Relaxed structures: GaAs0.5Sb0.5/AlAs on In0.0625Ga0.9375As(110)

Each layer is strained to the substrate's lattice, and an alloy is one quasirandom cell.

Bulk GaAs0.5Sb0.5, strained in its (110) plane (8 As, 16 Ga and 8 Sb atoms), relaxed in r2SCAN+rVV10:
32
Lattice="8.0299 0 0 0 11.356 0 0 0 8.5038" pbc="T T T"
Ga 3.908 0.032 0.952
As 1.977 4.174 1.04
As 6.06 4.184 1.024
Ga 0.011 5.599 0.97
As 1.962 9.979 1.015
Sb 6.044 9.953 1.027
Ga 0.085 0.132 1.057
Ga 4.012 5.495 1.059
Ga 6.132 2.864 3.071
Ga 2.002 8.661 3.058
As 0.04 1.447 3.156
Sb 3.998 1.427 3.169
Ga 1.919 2.948 3.187
Sb 0.035 7.023 3.168
Sb 3.973 7.022 3.153
Ga 6.02 8.55 3.194
Ga 0.011 0.23 5.313
As 1.962 4.17 5.345
Sb 6.046 4.186 5.332
Ga 3.892 5.6 5.315
Sb 1.979 9.952 5.337
Ga 4.012 0.136 5.449
Ga 0.104 5.701 5.429
Sb 6.058 9.963 5.356
Ga 1.992 2.865 7.45
Ga 6.142 8.427 7.442
As 0.026 1.445 7.468
As 3.982 1.465 7.485
Ga 6.03 2.776 7.538
As 0.051 7.012 7.483
Sb 3.987 7.02 7.471
Ga 1.908 8.546 7.546

Bulk AlAs, strained in its (110) plane (AlAs), relaxed in r2SCAN+rVV10:
{"group": "Imm2", "cell": {"a": 4.001, "b": 4.015, "c": 5.678}, "sites": [["Al", "2b", 0, 0.5, 0.2502], ["As", "2a", 0, 0, 0.4998]]}

A superlattice of the two layers (32 Al, 48 As, 32 Ga and 16 Sb atoms), relaxed in r2SCAN:
128
Lattice="8.0299 0 0 0 11.356 0 0 0 33.0122" pbc="T T T"
Ga 3.919 0.045 0.983
As 1.993 4.219 1.036
As 6.04 4.226 0.989
Ga 0.005 5.631 0.966
Ga 4.013 5.599 0.963
Sb 6.037 9.942 1.039
As 1.981 9.965 0.988
Ga 0.083 0.119 1.086
Ga 6.124 2.904 3.046
As 0.043 1.488 3.145
Sb 3.971 7.043 3.127
Ga 2.005 8.687 3.052
Sb 3.995 1.46 3.178
Ga 1.929 2.997 3.189
Sb 0.042 7.042 3.175
Ga 6.021 8.56 3.213
Ga 0.01 0.271 5.304
Sb 6.051 4.211 5.319
Ga 3.893 5.619 5.291
Sb 1.973 9.984 5.327
As 1.962 4.195 5.356
Ga 0.106 5.727 5.436
Sb 6.062 9.994 5.362
Ga 4.011 0.162 5.452
Sb 3.988 7.05 7.449
As 0.026 1.471 7.466
As 3.987 1.487 7.49
Ga 6.032 2.805 7.529
Ga 1.996 2.885 7.458
As 0.049 7.044 7.488
Ga 6.141 8.462 7.453
Ga 1.909 8.576 7.538
Ga 3.909 0.057 9.464
As 1.98 4.207 9.543
As 6.058 4.216 9.52
Ga 4.013 5.531 9.549
Ga 0.012 5.627 9.479
As 1.962 10.003 9.516
Ga 0.081 0.153 9.556
Sb 6.042 9.971 9.558
As 0.04 1.485 11.641
Ga 6.129 2.896 11.568
Ga 2.002 8.685 11.562
Sb 3.995 1.459 11.679
Ga 1.92 2.986 11.694
Sb 0.04 7.042 11.686
Sb 3.969 7.042 11.659
Ga 6.02 8.563 11.73
Ga 0.005 0.269 13.787
Sb 6.049 4.208 13.832
Ga 3.897 5.621 13.826
Sb 1.97 9.985 13.83
As 1.956 4.198 13.865
Sb 6.064 9.992 13.884
Ga 4.012 0.157 13.952
Ga 0.093 5.74 13.963
Ga 1.999 2.861 15.949
As 0.013 1.433 15.958
As 3.997 1.446 16.013
Ga 6.025 2.801 16.036
As 0.026 7.061 16.022
Sb 4.003 7.059 15.974
Ga 6.128 8.525 16.027
Ga 1.917 8.566 16.031
Al 0.002 0.007 17.98
As 1.989 4.213 18.01
As 6.043 4.217 18.041
Al 0.005 5.644 18.021
As 6.036 9.947 18.015
As 1.992 9.954 18.034
Al 4.01 11.338 17.985
Al 4.013 5.569 18.115
As 4.018 1.39 20.002
As 8.027 1.387 20.012
Al 2.001 2.791 20.005
Al 6.03 2.798 20.03
As 4.017 7.083 20.037
As 8.028 7.082 20.007
Al 2.004 8.493 20.011
Al 6.025 8.502 20.004
As 2.009 4.235 21.997
As 6.021 4.239 22.017
Al 0 5.651 22.005
Al 4.014 5.656 22.029
As 2.01 9.909 22.016
As 6.02 9.911 22.01
Al 0 11.319 22.011
Al 4.015 11.327 22.005
As 0.001 1.396 24.008
As 4.014 1.398 24.003
Al 2.007 2.814 24.002
Al 6.023 2.812 24.013
As 0.001 7.07 24.007
As 4.014 7.072 24.027
Al 2.007 8.488 24.016
Al 6.023 8.485 24.006
As 2.006 4.228 26.011
As 6.024 4.23 26.016
Al 0.001 5.648 26.006
Al 4.014 5.644 26.017
As 2.006 9.916 26.013
As 6.024 9.917 25.994
Al 0 11.333 26.014
Al 4.015 11.33 26.002
As 4.017 1.389 28.007
As 8.028 1.387 28.027
Al 2.007 2.8 28.01
Al 6.023 2.808 28.017
As 4.016 7.079 28.005
As 8.028 7.078 28
Al 2.007 8.491 28.012
Al 6.023 8.496 27.988
As 2.009 4.233 30
As 6.02 4.239 30.011
Al 0.007 5.638 29.986
Al 4.006 5.648 29.995
As 2.01 9.909 30.02
As 6.02 9.911 29.989
Al 0.003 11.322 30.037
Al 4.012 11.328 30.012
Al 6.028 8.411 31.925
As 0.013 1.427 32.02
As 4.001 1.433 31.985
Al 2.003 2.834 32.016
Al 6.027 2.81 32.011
As 0.021 7.052 31.981
As 3.994 7.053 31.998
Al 2.001 8.493 32.023
